Relaxed structures: amorphous Al40Sn30In20Ga10 oxide

A learned potential made each cell by melting and quenching, and DFT then relaxed it at 0 K.

A cell of the glass, with its volume free (Al15Ga4In7O61Sn11), relaxed in r2SCAN+rVV10:
98
Lattice="10.3602 0 0 0 10.3602 0 0 0 10.3602" pbc="T T T"
O 3.073 2.716 0.241
O 8.544 4.572 0.205
O 3.306 5.786 0.222
O 4.618 0.307 0.406
O 8.738 7.213 0.701
Al 1.669 6.296 0.818
O 1.13 4.498 0.919
O 1.882 8.089 0.937
O 9.463 10.146 0.975
O 4.753 7.874 1.115
O 9.15 2.196 1.173
O 6.82 9.387 1.232
O 6.541 2.962 1.448
Al 8.44 8.795 1.369
Al 8.215 3.539 1.899
In 5.202 6 1.99
Sn 2.238 3.296 2.078
Al 5.21 9.429 2.153
O 4.207 4.076 2.255
Ga 9.435 6.395 2.275
Al 5.132 2.413 2.438
O 0.994 6.627 2.553
Al 1.751 8.553 2.641
Sn 9.711 0.887 2.682
O 3.393 1.823 2.772
O 9.354 4.651 2.761
O 5.703 0.721 2.913
O 6.876 5.412 3.048
O 8.891 8.053 2.962
O 3.504 9.258 3.048
O 0.722 2.312 3.206
O 0.908 10.025 3.161
O 8.459 2.429 3.556
O 3.698 6.341 3.611
O 5.869 8.41 3.699
O 1.985 4.361 3.815
O 8.21 10.357 3.948
O 5.705 3.008 4.044
In 2.72 0.593 4.204
Al 1.788 6.125 4.263
Ga 4.13 7.967 4.335
Sn 10.137 3.748 4.424
Sn 6.844 1.434 4.48
In 4.129 4.361 4.463
O 1.9 7.951 4.457
Sn 7.758 8.45 4.553
Al 7.118 5.182 4.769
O 0.183 5.696 5.009
O 7.855 6.66 5.38
O 8.337 4.041 5.484
O 4.574 0.446 5.563
O 5.61 5.148 5.716
O 9.53 8.72 5.757
Ga 1.012 8.861 5.831
O 1.685 0.187 5.913
O 2.635 5.704 5.99
O 0.748 3.079 6.086
O 3.477 3.168 6.097
O 4.185 8.105 6.199
O 6.967 9.374 6.23
O 6.535 2.143 6.435
Al 2.056 4.137 6.625
Al 5.237 9.466 6.594
In 9.613 6.475 6.674
O 9.12 1.231 6.794
Sn 4.581 1.833 7.116
Al 3.066 7.054 7.249
O 1.317 7.613 7.189
Sn 8.249 3.056 7.285
Al 5.425 4.955 7.423
Sn 8.679 9.618 7.432
In 0.913 1.369 7.521
O 9.569 4.625 7.781
O 5.303 0.117 8.035
O 7.051 4.836 8.037
O 4.224 5.968 8.147
O 8.679 7.652 8.079
O 2.969 1.402 8.232
O 0.185 9.799 8.223
O 1.868 4.219 8.38
O 4.85 3.484 8.471
O 3.224 8.069 8.825
O 5.96 7.942 9.008
O 7.712 2.273 9.073
O 10.325 2.279 9.191
O 8.005 10.183 9.254
In 7.639 6.512 9.445
Sn 1.377 8.634 9.405
Ga 3.332 4.241 9.492
Sn 0.038 4.345 9.566
O 0.654 6.467 9.713
Sn 6.083 9.774 9.747
Al 4.492 7.065 9.786
In 6.541 3.722 9.914
Al 3.133 1.016 9.994
Al 9.025 1.258 10.024
O 1.742 0.073 10.215
O 5.858 5.684 10.343

A cell of the glass, with its volume free (Al15Ga3In8O61Sn11), relaxed in r2SCAN+rVV10:
98
Lattice="10.5058 0 0 0 10.5058 0 0 0 10.5058" pbc="T T T"
In 5.1 4.353 0.031
O 9.087 6.531 0.027
O 4.121 2.52 0.087
O 6.985 5.151 0.357
O 8.958 0.963 0.537
O 7.956 9.05 0.535
O 4.244 5.987 1.015
Sn 0.011 2.203 1.051
In 7.183 7.086 1.103
Sn 0.069 5.968 1.318
Sn 9.682 9.587 1.329
Sn 7.291 1.997 1.398
O 0.872 3.948 1.535
O 5.446 0.838 1.554
O 3.156 8.284 1.629
Al 4.146 2.156 1.838
O 2.457 1.508 1.923
O 0.272 7.94 1.858
O 8.912 3.081 2.049
O 5.846 3.287 2.02
O 5.82 8.308 2.063
Al 4.498 7.119 2.394
O 0.152 0.524 2.539
O 1.696 5.992 2.583
O 3.625 3.681 2.839
Al 2.032 4.298 2.863
O 9.199 5.932 2.866
Ga 1.875 7.817 2.913
O 7.559 0.749 3.031
Sn 5.86 10.079 3.006
Al 2.003 0.425 3.219
O 5.814 6.048 3.243
O 8.881 8.993 3.281
O 3.849 0.087 3.713
In 9.089 3.951 3.942
Sn 5.424 4.145 3.855
O 3.589 7.401 3.945
O 1.7 9.311 3.984
Sn 9.233 0.343 4.224
Ga 9.315 7.365 4.166
O 1.295 4.142 4.448
O 5.102 2.229 4.486
Al 3.688 9.042 4.627
O 5.54 9.022 4.632
O 1.934 1.253 4.779
O 9.954 2.163 4.795
O 7.221 3.745 4.798
O 0.568 7.274 5.039
In 5.91 7.035 5.22
Al 3.699 1.444 5.272
O 8.002 6.908 5.414
Al 1.172 2.66 5.546
Al 0.94 5.577 5.503
O 7.802 0.363 5.645
O 4.903 5.112 5.639
O 9.751 5.077 5.555
O 10.008 9.693 5.715
Al 1.091 8.853 5.919
In 6.574 2.032 5.999
O 2.978 2.856 6.131
O 2.878 9.088 6.172
O 4.718 0.537 6.413
Al 8.45 5.622 6.646
O 2.104 5.52 6.819
O 5.501 8.055 7.002
O 0.497 3.155 7.134
Al 8.781 10.279 7.057
Sn 3.894 4.257 7.203
O 8.216 3.922 7.518
O 5.414 2.797 7.692
O 0.889 8.83 7.738
Sn 4.209 9.605 7.684
O 10.185 0.625 7.857
O 7.768 1.297 7.901
O 7.137 6.101 7.859
O 9.725 5.999 7.985
Sn 9.447 2.44 8.119
O 8.338 9.045 8.244
Al 5.539 6.943 8.377
In 0.986 4.805 8.482
O 2.742 0.311 8.63
O 4.668 5.415 8.698
Al 6.232 1.659 8.787
O 2.69 3.681 8.803
O 3.861 7.982 8.781
Al 0.981 10.363 8.826
In 10.004 7.835 8.933
O 5.811 10.431 9.015
Sn 8.167 5.028 9.29
Ga 2.75 1.987 9.503
Al 7.064 9.215 9.474
O 9.763 3.672 9.733
O 6.28 7.691 9.774
O 0.991 1.539 9.943
O 6.861 2.67 10.064
O 1.175 6.245 10.073
O 0.296 9.389 10.166
In 2.988 7.24 10.385

A cell of the glass, with its volume free (Al15Ga4In7O63Sn12), relaxed in r2SCAN+rVV10:
101
Lattice="10.7045 0 0 0 10.7045 0 0 0 10.7045" pbc="T T T"
O 8.683 1.434 0.041
O 3.067 7.55 0.062
Al 8.079 10.388 0.209
O 8.966 3.924 0.344
O 7.874 8.595 0.35
O 3.346 1.879 0.382
In 10.442 2.325 0.695
Sn 9.867 8.007 0.683
In 7.218 2.427 1.14
O 2.862 4.718 1.154
O 4.434 9.633 1.204
Sn 2.738 0.058 1.341
O 6.791 0.337 1.303
O 5.607 7.012 1.362
Al 4.125 7.927 1.424
Al 3.761 3.153 1.52
O 0.634 6.908 1.639
O 1.02 1.029 1.667
O 5.412 3.141 2.076
O 0.235 3.838 2.164
In 9.241 4.938 2.154
O 8.648 6.825 2.151
Al 5.548 10.6 2.442
O 9.569 9.228 2.469
O 1.662 9.421 2.499
Al 1.773 4.467 2.609
O 3.946 0.738 2.839
O 7.891 3.5 2.91
O 2.787 3.092 3.018
O 3.596 7.321 2.969
O 9.545 1.503 3.111
Sn 0.125 10.694 3.197
Sn 1.644 7.545 3.321
In 5.964 7.101 3.477
Al 9.105 7.877 3.511
O 5.914 9.243 3.527
O 6.284 1 3.943
Sn 6.16 3.076 4.018
O 1.577 5.518 4.001
Al 3.104 1.706 4.052
O 5.682 5.047 4.312
O 10.555 7.458 4.407
Ga 9.245 2.646 4.502
O 1.723 0.829 4.571
O 7.815 7.456 4.573
O 10.436 9.982 5.031
Al 6.149 10.242 4.986
O 4.315 2.439 5.139
O 9.696 4.542 5.211
O 2.099 8.414 5.184
O 7.621 2.989 5.456
Al 0.594 5.319 5.49
O 5.456 7.448 5.623
O 10.354 1.969 5.859
Al 0.331 8.455 5.929
Al 0.76 0.486 6.042
O 4.677 10.066 6.026
Ga 5.382 5.567 6.079
O 7.304 9.739 6.216
Sn 3.711 8.223 6.301
O 1.375 4.143 6.633
Ga 8.28 4.324 6.595
O 3.643 6.034 6.649
O 0.757 6.727 6.607
Sn 7.523 7.802 6.565
O 7.233 5.823 6.801
Sn 4.696 2.073 7.041
O 5.491 3.983 7.096
O 0.731 9.741 7.192
O 1.646 1.426 7.382
O 6.502 1.37 7.38
O 9.402 8.052 7.356
Sn 0.139 2.792 7.675
Ga 2.762 4.821 7.709
In 5.85 10.094 7.998
O 9.892 4.723 8.095
O 9.456 1.385 8.226
O 3.483 8.555 8.193
O 6.348 8.069 8.279
O 4.169 0.667 8.376
O 3.497 3.189 8.361
O 7.875 3.532 8.355
Sn 0.089 6.588 8.461
In 9.811 9.979 8.501
Al 7.725 1.691 8.77
Sn 5.822 4.159 9.072
O 1.786 5.58 9.13
Sn 2.555 1.495 9.226
O 7.567 10.564 9.169
O 0.71 8.167 9.46
Al 2.38 8.687 9.502
O 0.896 2.638 9.627
Al 8.722 4.791 9.552
O 4.432 5.436 9.596
O 7.108 5.451 9.83
O 6.257 2.444 9.936
O 9.518 6.414 10.007
O 2.24 10.345 10.116
In 6.529 7.346 10.231
Al 2.954 5.795 10.448
O 9.886 9.901 10.588

A cell of the glass, with its volume free (Al14Ga4In8O61Sn11), relaxed in r2SCAN+rVV10:
98
Lattice="10.5503 0 0 0 10.5503 0 0 0 10.5503" pbc="T T T"
In 9.245 2.888 0.019
O 3.483 7.511 0.11
O 1.139 9.304 0.41
O 3.767 10.36 0.365
Al 1.219 5.251 0.681
O 10.322 0.991 0.764
Ga 4.073 5.823 0.796
O 6.287 10.412 0.809
Ga 4.813 8.932 0.873
Sn 1.959 0.442 1.07
O 0.069 4.009 1.186
O 0.84 6.879 1.208
Sn 5.806 1.725 1.286
O 7.856 1.967 1.307
O 2.753 4.787 1.402
O 8.979 9.465 1.612
In 6.998 4.903 1.676
O 5.474 6.357 1.801
O 2.14 2.21 1.889
O 5.422 3.579 2.001
In 9.704 7.617 2.145
Ga 8.914 0.693 2.182
Al 0.774 3.072 2.528
O 7.909 6.565 2.749
O 4.783 8.882 2.741
O 4.568 1.261 2.822
In 3.602 3.309 3.035
O 1.943 10.095 3.04
O 8.249 4.082 3.176
O 10.264 1.83 3.275
In 6.008 7.382 3.531
O 7.913 0.86 3.806
O 1.619 3.964 3.753
Sn 3.852 10.285 3.932
O 10.075 6.703 4.011
Al 8.745 5.525 4.164
O 9.823 9.574 4.4
Sn 0.721 0.423 4.642
O 2.515 1.363 4.636
Sn 8.721 2.686 4.576
O 2.063 6.489 4.839
O 7.206 8.579 4.816
Al 8.18 10.058 4.921
O 4.39 3.529 5.042
O 5.043 6.122 4.986
O 9.856 4.365 5.076
Al 1.046 4.969 5.13
O 3.791 8.672 5.311
O 6.976 3.058 5.503
O 7.457 5.7 5.46
In 0.44 7.828 5.479
O 4.884 0.455 5.628
Al 5.837 4.527 5.634
Al 3.567 6.902 5.623
O 9.945 1.581 5.842
O 1.323 9.605 6.041
Sn 3.057 2.489 6.175
O 1.95 4.123 6.427
O 7.829 0.159 6.537
Sn 7.366 7.441 6.511
Ga 4.55 9.626 6.837
In 6.214 1.605 6.893
O 0.709 6.157 6.905
O 9.245 7.931 6.899
O 1.717 1.401 7.241
O 5.679 8.239 7.175
O 3.47 6.393 7.371
O 5.698 4.274 7.497
Sn 9.211 1.132 7.728
O 4.282 2.161 7.736
Al 2.074 5.326 7.845
Al 1.568 9.919 7.778
O 7.751 2.507 8.126
O 3.293 9.943 8.143
O 7.103 6.468 8.253
Sn 7.551 4.532 8.415
Sn 10.141 6.876 8.447
O 10.536 10.375 8.425
O 5.616 0.158 8.487
O 9.444 5.019 8.542
O 1.252 8.245 8.602
Al 1.508 2.386 8.697
In 5.027 6.965 8.75
O 2.619 3.816 8.795
O 10.321 2.492 8.863
Al 4.448 3.597 8.938
Al 3.987 0.739 9.263
O 8.236 0.045 9.363
O 1.384 5.918 9.543
Al 6.647 9.95 9.685
O 2.269 1.277 9.772
O 4.839 5.134 9.801
O 5.94 8.352 10.033
O 4.871 2.236 10.096
O 9.372 7.8 10.052
Al 1.722 7.73 10.294
Sn 9.828 9.748 10.257
O 7.617 4.224 10.399

A cell of the glass, with its volume free (Al15Ga4In7O61Sn11), relaxed in r2SCAN+rVV10:
98
Lattice="10.5478 0 0 0 10.5478 0 0 0 10.5478" pbc="T T T"
O 9.026 4.165 0.11
Ga 0.231 4.675 0.143
Al 8.889 0.244 0.332
In 5.144 4.635 0.328
O 5.314 7.069 0.358
O 4.075 9.617 0.463
Ga 1.428 10.228 0.667
Al 6.069 1.656 0.8
Al 2.598 2.628 0.776
O 0.206 6.503 0.8
Al 3.719 7.831 0.839
O 10.523 0.836 0.893
Al 9.4 7.672 0.937
O 1.037 3.337 1.236
O 8.044 6.695 1.366
O 2.48 1.023 1.604
O 2.001 8.664 1.559
O 3.76 3.648 1.652
O 6.885 2.793 1.848
In 8.002 4.592 1.857
O 3.071 6.343 1.863
Al 1.423 7.023 1.988
O 8.452 0.44 2.151
Al 0.055 2.101 2.175
O 5.542 0.744 2.26
O 5.835 5.274 2.294
Sn 3.843 10.288 2.345
In 6.345 7.315 2.359
O 9.863 8.579 2.414
O 4.575 8.351 2.668
O 9.441 3.242 2.773
Sn 4.04 4.944 3.25
O 0.724 6.423 3.446
Sn 7.104 1.443 3.451
Al 9.552 10.189 3.458
O 0.186 1.076 3.68
O 8.519 5.431 3.815
O 7.575 8.167 3.807
Sn 9.437 7.219 3.952
O 3.164 9.922 4.14
Al 9.121 3.862 4.385
O 8.15 0.125 4.573
O 4.713 3.637 4.601
O 2.464 4.756 4.558
Ga 3.948 8.197 4.579
O 7.647 2.948 4.678
O 4.854 6.495 4.667
O 10.072 9.034 4.822
O 2.624 1.863 4.857
Al 1.442 6.147 5.108
O 5.809 1.193 5.197
O 2.22 7.742 5.223
Al 0.871 1.833 5.29
O 10.422 3.404 5.441
Sn 7.176 9.223 5.539
Al 3.14 3.388 5.633
O 10.248 6.497 5.684
O 5.214 9.119 5.65
In 3.935 0.45 5.835
Sn 6.114 3.053 6.034
Al 5.87 6.277 6.154
Sn 0.99 9.147 6.199
O 7.38 7.314 6.253
O 0.516 0.549 6.472
O 6.71 4.825 6.557
O 1.883 5.687 6.846
O 1.816 2.901 6.901
O 4.307 3.13 7.006
O 2.772 9.64 6.977
Ga 9.054 6.896 7.147
O 7.815 9.904 7.332
Sn 0.45 4.241 7.413
O 4.86 6.659 7.631
O 10.268 8.396 7.598
O 9.266 5.187 7.689
O 7.027 2.299 7.771
O 4.573 0.852 8.095
Sn 6.554 0.445 8.456
In 0.691 1.235 8.537
O 10.055 2.902 8.536
Sn 2.954 5.995 8.494
Al 3.999 2.634 8.726
Al 9.062 9.215 8.653
In 8.094 3.849 8.762
O 8.181 7.558 8.752
O 5.703 9.114 8.833
In 3.582 9.581 8.911
O 9.339 0.381 9.084
Sn 6.257 7.171 9.107
O 1.209 5.069 9.198
O 3.865 4.455 9.255
O 1.578 10.09 9.423
O 2.503 2.178 9.608
O 6.676 5.201 9.572
O 3.018 7.565 9.666
O 5.164 2.494 10.149
O 7.156 0.678 10.375
O 9.114 9.043 10.501

A cell of the glass, with its volume free (Al15Ga3In8O61Sn11), relaxed in r2SCAN+rVV10:
98
Lattice="10.6252 0 0 0 10.6252 0 0 0 10.6252" pbc="T T T"
Al 7.082 5.771 0.083
O 7.333 2.702 0.187
O 5.649 4.886 0.275
Sn 3.391 1.425 0.506
O 2.237 6.566 0.519
O 1.053 10.034 0.644
O 9.883 3.471 0.711
In 6.713 8.66 0.804
O 1.616 2.255 0.873
In 1.865 4.472 0.882
Sn 0.052 1.045 1.296
Al 4.784 3.837 1.279
Al 8.276 3.622 1.395
O 8.108 5.389 1.467
Sn 2.678 8.509 1.506
In 6.801 1.198 1.665
O 4.907 2.135 1.685
O 4.714 8.177 1.837
O 3.458 10.549 1.782
Sn 9.831 6.62 1.983
O 8.897 0.648 2.121
O 8.358 7.974 2.12
O 3.696 4.568 2.403
O 0.587 5.106 2.356
O 0.664 7.96 2.434
O 6.571 9.921 2.598
O 7.334 3.044 2.744
O 0.955 0.856 3.19
Al 5.301 8.866 3.382
In 8.526 9.598 3.388
O 2.662 8.897 3.593
In 3.145 0.409 3.844
O 9.783 6.053 4.048
Al 0.345 4.587 4.068
Al 0.988 8.54 4.091
O 9.875 3.172 4.218
O 1.749 3.43 4.188
O 6.116 7.541 4.183
Sn 3.63 4.072 4.288
O 4.89 10.123 4.571
In 7.873 3.518 4.656
O 10.142 9.354 4.659
Sn 0.605 1.816 4.943
O 4.15 2.276 4.883
O 3.404 5.894 5.064
O 5.589 4.486 5.177
O 7.685 9.917 5.385
O 2.081 0.569 5.632
O 6.869 1.996 5.568
Sn 5.384 6.496 5.595
O 1.148 7.567 5.566
Ga 6.162 0.245 5.674
O 0.667 4.938 5.937
O 8.255 5.043 6.001
Sn 9.943 6.428 6.004
O 9.869 0.953 6.124
Al 9.247 9.831 6.231
Ga 5.384 2.833 6.342
Al 2.612 6.935 6.285
O 4.178 7.671 6.736
O 9.222 8.087 6.853
O 5.046 0.995 7.079
O 1.069 2.617 7.057
In 2.947 1.381 7.373
O 3.469 3.604 7.384
Al 1.647 4.326 7.448
O 6.431 6.474 7.361
Al 7.629 5.198 7.627
O 2.101 6.083 7.741
O 6.291 3.706 7.888
O 9.452 5.94 8.029
O 9.29 10.208 8.032
Sn 10.334 1.403 8.09
O 5.85 9.292 8.267
O 9.164 3.068 8.358
Al 5.479 7.627 8.414
O 1.474 0.479 8.604
O 7.231 1.164 8.558
Al 5.659 0.288 8.792
Sn 9.558 7.848 8.918
O 0.869 8.242 8.854
In 4.546 4.53 8.986
Al 7.486 2.828 9.057
O 4.269 6.54 9.129
O 1.175 4.245 9.251
O 4.118 1.024 9.358
O 7.811 4.799 9.404
Ga 2.477 7.068 9.372
Al 8.269 10.605 9.535
Sn 9.903 4.576 9.628
Al 1.515 9.688 9.624
O 6.675 7.249 9.917
O 9.69 1.012 10.07
O 3.02 8.847 10.058
O 8.637 8.993 10.192
O 9.945 6.451 10.511
O 6.597 10.566 10.529
O 3.582 3.517 10.557
